Relaxed crystal structures

CrTi2Te4 (C2/m), relaxed in r2SCAN:
{"group": "C2/m", "cell": {"a": 14.514, "b": 3.891, "c": 7.012, "beta": 116.44}, "sites": [["Cr", "2a", 0, 0, 0], ["Ti", "4i", 0.2559, 0, 0.2986], ["Te", "4i", 0.1109, 0, 0.45], ["Te", "4i", 0.3636, 0, 0.0231]]}

TbCo4B (P6/mmm), relaxed in r2SCAN:
{"group": "P6/mmm", "cell": {"a": 5.019, "c": 6.76}, "sites": [["Tb", "1a", 0, 0, 0], ["Tb", "1b", 0, 0, 0.5], ["Co", "2c", "1/3", "2/3", 0], ["Co", "6i", 0.5, 0, 0.2861], ["B", "2d", "1/3", "2/3", 0.5]]}

MgTi2Te4 (C2/m), relaxed in r2SCAN:
{"group": "C2/m", "cell": {"a": 15.078, "b": 3.953, "c": 6.936, "beta": 116.07}, "sites": [["Mg", "2a", 0, 0, 0], ["Ti", "4i", 0.2531, 0, 0.2976], ["Te", "4i", 0.1162, 0, 0.4618], ["Te", "4i", 0.3582, 0, 0.0211]]}
